Relaxed structures from a DFT study of the aqueous equilibrium [Au(H2O)2]⁺ + C2O4²⁻ ⇌ [Au(C2O4)(H2O)]⁻ + H2O; ligand, in any protonation state: oxalate

They can include metastable forms and fragments. Learned potentials proposed many of the starting structures.

A dissolved species (1 Au, 2 C, 2 H and 5 O atoms, charge -1, singlet), relaxed in B3LYP-D4 in a continuum of water:
10
pbc="F F F"
Au -0.229 1.366 0.449
O -0.562 -0.445 -0.409
C 0.35 -1.366 -0.376
O 1.462 -1.268 0.15
C -0.071 -2.673 -1.083
O 0.208 -2.754 -2.304
O -0.631 -3.535 -0.363
O 0.061 3.246 1.315
H 0.043 3.964 0.657
H -0.631 3.465 1.965

A dissolved species (1 Au, 2 C, 2 H and 5 O atoms, charge -1, singlet), relaxed in B3LYP-D4 in a continuum of water:
10
pbc="F F F"
Au 0.806 -1.927 0.182
O 0.308 0.061 -0.008
C -0.901 0.49 -0.03
O -1.945 -0.147 0.052
C -0.967 2.038 -0.185
O -2.012 2.647 -0.226
O 0.21 2.641 -0.267
O 1.31 -3.858 0.368
H 2.278 -3.903 0.326
H 0.913 1.959 -0.212

A dissolved species with 12 outer waters (1 Au, 2 C, 26 H and 17 O atoms, charge -1, singlet), relaxed in B3LYP-D4 in a continuum of water:
46
pbc="F F F"
Au -1.289 1.892 2.012
O -0.643 0.62 -0.827
C -1.169 -0.18 -0.045
O -1.53 0.052 1.167
C -1.435 -1.623 -0.512
O -0.679 -2.516 -0.051
O -2.365 -1.788 -1.341
O -1.117 3.725 2.93
H -0.141 3.971 3.053
H -1.534 3.707 3.839
O 2.558 2.059 2.276
H 2.148 1.27 2.707
H 2.311 1.97 1.321
O 1.389 -0.204 3.37
H 1.441 -0.825 2.595
H 0.447 0.013 3.451
O 2.189 -1.866 -3.054
H 1.581 -2.608 -2.789
H 2.873 -2.281 -3.6
O 1.901 1.741 -0.37
H 0.961 1.48 -0.454
H 2.391 0.91 -0.574
O -3.121 0.078 -3.199
H -4.087 0.153 -3.166
H -2.886 -0.534 -2.459
O -1.97 -3.532 -3.486
H -2.194 -3.004 -2.687
H -2.018 -2.873 -4.216
O 1.653 -1.888 1.266
H 2.203 -1.478 0.56
H 0.797 -2.1 0.823
O 0.496 -3.83 -2.247
H 0.148 -3.474 -1.4
H -0.298 -3.8 -2.831
O 3.117 -0.705 -0.796
H 4.081 -0.786 -0.761
H 2.836 -1.144 -1.644
O -2.186 -1.417 -5.317
H -2.573 -0.828 -4.622
H -2.892 -1.528 -5.972
O -2.295 3.658 5.314
H -2.049 4.408 5.88
H -2.032 2.873 5.82
O 1.412 4.308 3.137
H 1.699 4.46 4.05
H 1.871 3.465 2.849

A dissolved species with 12 outer waters (1 Au, 2 C, 26 H and 17 O atoms, charge -1, singlet), relaxed in B3LYP-D4 in a continuum of water:
46
pbc="F F F"
Au 1.872 -1.746 1.575
O 2.329 0.243 1.338
C 1.437 1.151 1.43
O 0.262 1.034 1.779
C 1.965 2.558 1.044
O 1.27 3.549 1.112
O 3.222 2.6 0.643
O 1.418 -3.708 1.701
H 1.583 -4.013 2.607
H 3.595 1.693 0.664
O -0.037 4.728 -1.193
H -0.851 4.172 -1.139
H 0.457 4.495 -0.386
O -1.653 -0.853 0.956
H -0.873 -0.401 1.34
H -1.467 -1.821 0.997
O -3.73 0.5 2.077
H -3.861 0.22 2.996
H -3.035 -0.107 1.719
O 1.435 3.398 -3.08
H 2.326 3.78 -3.086
H 0.927 3.946 -2.428
O 1.316 0.988 -1.609
H 1.374 1.809 -2.144
H 0.359 0.764 -1.596
O 2.792 -4.9 -0.258
H 2.378 -5.756 -0.442
H 2.288 -4.527 0.518
O -1.427 0.402 -1.532
H -1.769 1.306 -1.353
H -1.551 -0.087 -0.687
O -2.199 3.029 -0.908
H -3.083 3.344 -1.15
H -2.207 2.938 0.085
O -1.102 -3.552 0.893
H -1.679 -4.215 1.299
H -0.183 -3.701 1.265
O -2.022 2.674 1.755
H -2.674 1.96 1.949
H -1.153 2.219 1.788
O -0.896 -3.173 -1.821
H -1.018 -3.379 -0.863
H -1.182 -3.973 -2.286
O 1.898 -2.941 -2.082
H 0.92 -3.006 -2.007
H 2.232 -3.643 -1.481
